Relaxed surfaces of PtMo12S24 (P3m1)

Miller indices refer to the conventional cell with roughly a = 6.2 Å, c = 18.4 Å. A slab's termination, or an adsorbate's site, needn't be the most stable one. Unless it was free, the lattice is the bulk crystal's, which may come from another functional.

A (0001) slab (12 Mo, 1 Pt and 24 S atoms), relaxed in r2SCAN+rVV10 with the first 13 atoms held:
37
Lattice="6.3689 0 0 -3.1845 5.5157 0 0 0 30.5194" pbc="T T F"
S 3.184 1.839 13.44
S 0 1.807 13.487
S -1.62 4.612 13.487
S 1.62 4.612 13.487
Mo 3.184 0.016 15.001
Mo 1.606 2.75 15.001
Mo 4.762 2.75 15.001
Mo 0 0 15.084
S 3.184 1.839 16.569
S 0 1.945 16.609
S -1.5 4.543 16.609
S 1.5 4.543 16.609
Pt 0 0 17.931
S 1.592 0.919 7.279
S 4.777 0.919 7.279
S 0 3.677 7.281
S 3.184 3.678 7.279
Mo 0 1.838 8.831
Mo 3.184 1.839 8.829
Mo -1.592 4.596 8.831
Mo 1.592 4.596 8.831
S 1.593 0.92 10.382
S 4.776 0.92 10.382
S 0 3.677 10.386
S 3.184 3.676 10.382
S 0 0 20.139
S 3.184 0.006 20.117
S 1.597 2.755 20.117
S 4.772 2.755 20.117
Mo 1.605 0.927 21.679
Mo 4.764 0.927 21.679
Mo 0 3.677 21.669
Mo 3.184 3.663 21.679
S 0 0 23.215
S -1.587 2.761 23.232
S 1.587 2.761 23.232
S 0 5.51 23.232

A (11-20) slab (48 Mo, 4 Pt and 96 S atoms), relaxed in r2SCAN+rVV10:
148
Lattice="11.0313 0 0 0 19.016 0 0 0 27.5014" pbc="T T F"
S 4.406 3.701 7.264
S 4.409 0.656 7.354
S 2.625 7.211 7.386
S 2.616 10.307 7.427
S 6.41 13.396 7.408
S 6.383 16.504 7.438
Mo 2.683 2.165 7.684
Mo 0.934 8.743 7.676
Mo 4.741 14.932 7.681
S 7.393 3.615 8.722
S 5.609 7.23 8.718
S 7.355 0.684 8.822
S 5.555 10.146 8.804
Mo 5.501 2.191 8.875
Pt 5.486 4.982 8.925
Mo 3.71 8.748 8.908
S 9.291 13.43 8.85
Mo 7.496 14.947 8.927
S 9.284 16.455 8.871
S 1.743 0.466 9.003
S 10.974 7.098 9.049
Mo 0.106 2.143 9.075
S 1.755 3.787 9.072
Mo 9.293 8.731 9.103
S 10.969 10.363 9.071
S 3.688 13.311 9.061
Mo 1.977 14.913 9.089
S 3.663 16.538 9.053
S 9.986 3.739 10.364
S 4.593 0.616 10.499
Mo 8.234 2.11 10.491
S 8.258 7.145 10.544
S 2.782 7.186 10.523
Mo 6.465 8.702 10.489
S 6.507 13.415 10.545
Mo 10.194 14.925 10.499
S 10.08 0.6 10.552
Mo 2.698 2.101 10.556
S 4.531 3.667 10.59
Mo 0.915 8.719 10.562
S 2.774 10.236 10.561
S 8.245 10.283 10.557
S 0.963 13.362 10.563
Mo 4.637 14.934 10.587
S 0.963 16.475 10.557
S 6.503 16.461 10.556
S 7.33 0.564 12.108
Mo 5.497 2.108 12.148
S 7.326 3.662 12.107
Pt 10.938 4.978 12.08
S 5.531 7.156 12.1
S 5.528 10.239 12.108
S 9.261 13.39 12.122
S 9.264 16.468 12.121
S 1.768 0.597 12.181
Mo 10.961 2.173 12.157
S 1.87 3.676 12.183
S 11.018 7.202 12.18
Mo 3.679 8.696 12.155
Mo 9.144 8.713 12.171
S 11.023 10.234 12.2
S 3.732 13.387 12.192
Mo 1.876 14.925 12.175
Mo 7.414 14.931 12.158
S 3.727 16.476 12.195
S 10.086 0.584 13.733
Mo 8.231 2.11 13.714
S 4.512 3.698 13.669
S 2.755 7.138 13.748
Mo 6.451 8.701 13.71
S 2.757 10.265 13.735
S 6.492 13.372 13.741
Mo 10.178 14.929 13.731
S 6.493 16.486 13.745
S 4.57 0.584 13.769
Mo 2.716 2.11 13.788
S 10.027 3.698 13.833
S 8.27 7.138 13.753
Mo 0.935 8.701 13.791
S 8.272 10.265 13.766
S 0.976 13.372 13.76
Mo 4.662 14.929 13.771
S 0.978 16.486 13.756
S 7.283 0.597 15.321
Mo 5.445 2.173 15.344
S 7.386 3.676 15.319
S 5.502 7.202 15.321
Mo 3.629 8.713 15.33
Mo 9.195 8.696 15.347
S 5.507 10.234 15.302
S 9.248 13.387 15.309
Mo 1.899 14.931 15.343
Mo 7.392 14.925 15.326
S 9.243 16.476 15.307
S 1.815 0.564 15.393
Mo 11.012 2.108 15.354
S 1.81 3.662 15.394
Pt 5.422 4.978 15.421
S 0.015 7.156 15.401
S 0.012 10.239 15.393
S 3.745 13.39 15.379
S 3.748 16.468 15.38
S 4.564 0.6 16.949
Mo 8.214 2.101 16.946
S 10.047 3.667 16.911
Mo 6.43 8.719 16.939
S 8.289 10.236 16.94
S 2.73 10.283 16.944
S 6.479 13.362 16.938
Mo 10.153 14.934 16.915
S 0.987 16.461 16.946
S 6.479 16.475 16.945
S 10.109 0.616 17.002
Mo 2.718 2.11 17.011
S 2.743 7.145 16.957
S 8.298 7.186 16.978
Mo 0.95 8.702 17.012
S 0.991 13.415 16.956
Mo 4.679 14.925 17.003
S 4.47 3.739 17.138
Mo 5.622 2.143 18.427
S 7.27 3.787 18.429
Mo 3.778 8.731 18.398
S 5.453 10.363 18.43
S 9.204 13.311 18.441
Mo 7.493 14.913 18.412
S 9.179 16.538 18.449
S 7.259 0.466 18.498
S 5.458 7.098 18.452
Mo 11.017 2.191 18.627
Pt 11.002 4.982 18.577
Mo 9.225 8.748 18.594
Mo 1.98 14.947 18.575
S 3.768 16.455 18.63
S 1.839 0.684 18.68
S 0.04 10.146 18.697
S 3.775 13.43 18.651
S 1.878 3.615 18.779
S 0.093 7.23 18.784
Mo 8.199 2.165 19.818
Mo 6.449 8.743 19.825
Mo 10.257 14.932 19.821
S 9.924 0.656 20.148
S 8.14 7.211 20.116
S 8.131 10.307 20.074
S 0.895 13.396 20.094
S 0.867 16.504 20.063
S 9.922 3.701 20.237

A (01-13) slab (36 Mo, 3 Pt and 72 S atoms), relaxed in r2SCAN+rVV10 with the first 39 atoms held:
111
Lattice="6.3689 0 0 -3.1845 25.2073 0 0 0 27.0628" pbc="T T F"
S -1.591 16.732 11.451
S 1.591 16.732 11.451
S 0 20.884 11.495
S 3.184 20.886 11.491
Mo -1.592 19.11 11.819
Mo 1.592 19.11 11.819
S 0 9.041 12.043
S 3.184 9.063 12.031
S -1.588 13.203 12.081
S 1.588 13.203 12.081
Mo 0 11.422 12.416
Mo 3.184 11.439 12.42
S 1.565 1.017 12.918
S 4.804 1.017 12.918
S 3.184 5.123 12.881
S 0 5.163 12.988
Mo 1.578 3.382 13.33
Mo 4.791 3.382 13.33
Pt 3.184 7.397 13.481
S 0 18.542 13.53
S 3.184 18.544 13.529
S -1.591 22.693 13.574
S 1.591 22.693 13.574
Mo 0 20.918 13.901
Mo 3.184 20.92 13.899
S 1.597 10.857 14.13
S 4.772 10.857 14.13
S 0 15.002 14.174
S 3.184 15.018 14.168
Mo -1.605 13.235 14.484
Mo 1.605 13.235 14.484
S 0 2.802 15.042
S 3.184 2.859 15.035
S 1.5 7.038 15.082
S 4.868 7.038 15.082
Mo 3.184 5.249 15.349
Mo 0 5.176 15.392
S -1.593 20.353 15.612
S 1.593 20.353 15.612
S 0 14.238 6.341
S 3.27 6.047 7.033
S 3.184 17.097 7.274
S 0 17.378 7.354
Mo -1.388 15.516 7.723
Mo 1.387 15.516 7.722
S -0.009 5.405 7.815
S -1.56 23.412 7.752
S 1.569 23.41 7.754
S 1.57 9.161 7.921
S 4.793 9.302 7.882
Mo -0.131 7.488 8.54
Mo 3.31 7.565 8.496
S 0.001 1.312 8.648
S 3.186 1.535 8.751
Pt 0.004 3.619 9.162
S 3.184 14.863 9.229
Mo -1.433 24.924 9.215
Mo 1.438 24.924 9.214
S -1.617 19.068 9.419
S 1.617 19.068 9.419
S 0 14.923 9.516
Mo 3.184 17.276 9.734
Mo 0 17.313 9.752
S 0.007 11.328 9.972
S 3.181 11.302 9.982
S 1.597 7.094 10.164
S 4.758 7.07 10.283
Mo 1.577 9.542 10.343
Mo 4.795 9.549 10.344
S 3.186 24.371 10.806
S 1.631 3.379 10.893
S 4.742 3.379 10.896
S 0.001 24.302 10.966
Mo 0.001 1.586 11.188
Mo 3.186 1.58 11.244
S -0.002 24.514 15.648
S 3.185 24.512 15.657
Mo -1.592 22.74 15.981
Mo 1.592 22.712 15.959
S 0.02 12.704 16.216
S 3.186 12.655 16.211
S -1.639 16.865 16.213
S 1.641 16.866 16.212
Mo 3.185 15.025 16.575
Mo 0.004 15.078 16.561
S -0.069 8.85 17.033
S 1.617 4.684 17.097
S 4.742 4.674 17.098
S 3.201 8.886 17.051
Mo 1.592 7.083 17.45
Mo 4.721 7.051 17.483
S 4.777 1.078 17.658
Pt 0.318 11.017 17.695
S -0.008 22.194 17.701
S 3.192 22.185 17.699
Mo 3.135 24.544 18.026
Mo 0.049 24.554 18.018
S -1.549 14.497 18.335
S 1.553 14.5 18.334
Mo -1.593 16.793 18.504
Mo 1.597 16.796 18.503
S 0 18.405 18.853
S 1.592 0.551 19.084
S 0.015 6.562 19.212
S 3.118 6.553 19.26
Mo 0.023 8.885 19.354
Mo 3.169 8.859 19.353
S 1.581 10.586 19.635
S 1.592 23.972 19.696
S 3.186 17.022 20.137
S 4.779 9.131 20.969

A (10-13) slab (36 Mo, 3 Pt and 72 S atoms), relaxed in r2SCAN+rVV10 with the first 39 atoms held:
111
Lattice="6.3689 0 0 3.1845 25.2073 0 0 0 27.1164" pbc="T T F"
S 6.369 21.922 11.505
S 3.184 22.022 11.451
S 4.749 17.797 11.55
S 7.989 17.797 11.55
Mo 6.369 19.543 11.85
Mo 3.184 19.595 11.917
S 3.184 8.889 12.35
S 6.369 8.888 12.347
S 4.776 13.039 12.304
S 7.962 13.039 12.304
Mo 1.592 10.662 12.674
Mo 4.777 10.662 12.674
S 3.184 4.14 13.092
S 6.369 4.149 13.107
S 4.782 25.198 13.141
S 7.956 25.198 13.141
Mo 3.184 1.765 13.482
Mo 6.369 1.767 13.463
S 3.184 15.941 13.611
S 6.369 15.956 13.666
S 4.868 20.107 13.651
S 7.869 20.107 13.651
Pt 3.184 21.742 13.785
Mo 4.762 17.716 13.949
Mo 7.975 17.716 13.949
S 1.593 7.077 14.429
S 4.776 7.077 14.429
S 3.184 11.231 14.388
S 6.369 11.227 14.386
Mo 6.369 8.849 14.752
Mo 3.184 8.851 14.754
S 1.588 2.344 15.181
S 4.781 2.344 15.181
S 3.184 23.408 15.235
S 6.369 23.394 15.215
Mo 4.79 25.176 15.545
Mo 7.948 25.176 15.545
S 6.369 18.401 15.612
S 3.184 18.301 15.666
S 3.184 0.043 6.819
S 4.836 15.766 7.069
S 7.902 15.766 7.069
S 4.792 21.65 7.359
S 7.946 21.65 7.359
S 3.184 6.711 7.746
S 6.369 6.92 7.903
Mo 6.369 23.348 7.966
S 6.369 12.501 8.124
S 3.184 12.643 8.15
Mo 3.184 23.269 8.052
Mo 4.91 14.302 8.592
Mo 7.828 14.302 8.592
S 1.583 3.627 8.92
S 4.786 3.627 8.92
Pt 3.184 0.629 9.116
Mo 3.184 5.347 9.349
Mo 6.369 5.402 9.357
S 6.369 19.628 9.429
S 3.184 19.639 9.484
S 4.772 23.909 9.65
S 7.966 23.909 9.65
Mo 4.792 21.411 9.794
Mo 7.946 21.411 9.794
S 3.184 14.897 10.191
S 1.6 10.698 10.265
S 4.769 10.698 10.265
S 6.369 14.934 10.328
Mo 3.184 12.467 10.611
Mo 6.369 12.457 10.616
S 3.184 1.861 11.034
S 1.597 6.023 11.019
S 4.772 6.023 11.019
S 6.369 1.808 11.054
Mo 1.571 3.584 11.398
Mo 4.798 3.584 11.398
S 4.802 14.169 15.702
S 7.936 14.169 15.702
Mo 3.184 15.906 16.031
Mo 6.369 15.98 16.058
S 3.184 5.206 16.433
S 6.369 5.207 16.433
S 1.593 9.414 16.474
S 4.776 9.414 16.474
Mo 1.593 7.042 16.829
Mo 4.776 7.042 16.829
S 4.734 21.502 17.139
S 8.004 21.502 17.139
S 3.184 0.491 17.289
S 6.369 0.488 17.28
Mo 3.184 23.303 17.621
Mo 6.369 23.294 17.57
S 6.369 12.314 17.673
S 4.689 16.419 17.843
S 8.049 16.419 17.843
Pt 6.369 18.057 18.029
Mo 4.836 14.044 18.061
Mo 7.902 14.044 18.061
S 3.184 7.56 18.602
S 6.369 7.559 18.602
Mo 3.184 5.246 18.68
Mo 6.369 5.246 18.68
S 3.184 12.684 18.901
S 1.592 3.732 19.41
S 4.777 3.732 19.41
S 6.369 19.796 19.431
Mo 4.764 21.461 19.422
Mo 7.974 21.461 19.422
S 4.823 23.764 19.387
S 7.915 23.764 19.387
S 6.369 14.618 19.748
S 3.184 20.952 21.004

A (10-13) slab (36 Mo, 3 Pt and 72 S atoms), relaxed in r2SCAN+rVV10 with the first 39 atoms held:
111
Lattice="6.3689 0 0 3.1845 25.2073 0 0 0 27.1164" pbc="T T F"
S 6.369 21.922 11.505
S 3.184 22.022 11.451
S 4.749 17.797 11.55
S 7.989 17.797 11.55
Mo 6.369 19.543 11.85
Mo 3.184 19.595 11.917
S 3.184 8.889 12.35
S 6.369 8.888 12.347
S 4.776 13.039 12.304
S 7.962 13.039 12.304
Mo 1.592 10.662 12.674
Mo 4.777 10.662 12.674
S 3.184 4.14 13.092
S 6.369 4.149 13.107
S 4.782 25.198 13.141
S 7.956 25.198 13.141
Mo 3.184 1.765 13.482
Mo 6.369 1.767 13.463
S 3.184 15.941 13.611
S 6.369 15.956 13.666
S 4.868 20.107 13.651
S 7.869 20.107 13.651
Pt 3.184 21.742 13.785
Mo 4.762 17.716 13.949
Mo 7.975 17.716 13.949
S 1.593 7.077 14.429
S 4.776 7.077 14.429
S 3.184 11.231 14.388
S 6.369 11.227 14.386
Mo 6.369 8.849 14.752
Mo 3.184 8.851 14.754
S 1.588 2.344 15.181
S 4.781 2.344 15.181
S 3.184 23.408 15.235
S 6.369 23.394 15.215
Mo 4.79 25.176 15.545
Mo 7.948 25.176 15.545
S 6.369 18.401 15.612
S 3.184 18.301 15.666
S 3.184 0.047 6.826
S 4.853 15.755 7.054
S 7.885 15.755 7.054
S 4.789 21.649 7.36
S 7.948 21.649 7.36
S 3.184 6.777 7.792
S 6.369 6.885 7.867
Mo 3.184 23.272 8.044
Mo 6.369 23.344 7.964
S 6.369 12.498 8.122
S 3.184 12.631 8.148
Mo 4.902 14.294 8.588
Mo 7.836 14.294 8.588
S 1.586 3.642 8.922
S 4.783 3.642 8.922
Pt 3.184 0.617 9.127
Mo 3.184 5.368 9.358
Mo 6.369 5.403 9.361
S 6.369 19.626 9.429
S 3.184 19.637 9.484
S 4.772 23.898 9.651
S 7.966 23.898 9.651
Mo 4.793 21.408 9.795
Mo 7.945 21.408 9.795
S 3.184 14.893 10.189
S 1.6 10.695 10.266
S 4.769 10.695 10.266
S 6.369 14.931 10.315
Mo 3.184 12.465 10.61
Mo 6.369 12.457 10.613
S 3.184 1.863 11.032
S 1.594 6.029 11.026
S 4.775 6.029 11.026
S 6.369 1.812 11.052
Mo 1.572 3.588 11.398
Mo 4.797 3.588 11.398
S 4.803 14.169 15.702
S 7.935 14.169 15.702
Mo 3.184 15.907 16.031
Mo 6.369 15.981 16.058
S 3.184 5.206 16.434
S 6.369 5.207 16.434
S 1.593 9.414 16.474
S 4.776 9.414 16.474
Mo 1.593 7.041 16.828
Mo 4.776 7.041 16.828
S 4.735 21.501 17.134
S 8.003 21.501 17.134
S 3.184 0.491 17.289
S 6.369 0.486 17.281
Mo 3.184 23.3 17.62
Mo 6.369 23.292 17.57
S 6.369 12.304 17.682
S 4.689 16.413 17.843
S 8.049 16.413 17.843
Pt 6.369 18.057 18.031
Mo 4.832 14.035 18.058
Mo 7.906 14.035 18.058
S 3.184 7.558 18.602
S 6.369 7.558 18.602
Mo 3.184 5.243 18.682
Mo 6.369 5.243 18.682
S 3.184 12.626 18.832
S 1.592 3.721 19.396
S 4.777 3.721 19.396
S 6.369 19.787 19.435
Mo 4.77 21.456 19.416
Mo 7.968 21.456 19.416
S 4.823 23.761 19.386
S 7.914 23.761 19.386
S 6.369 14.61 19.743
S 3.184 20.944 20.991
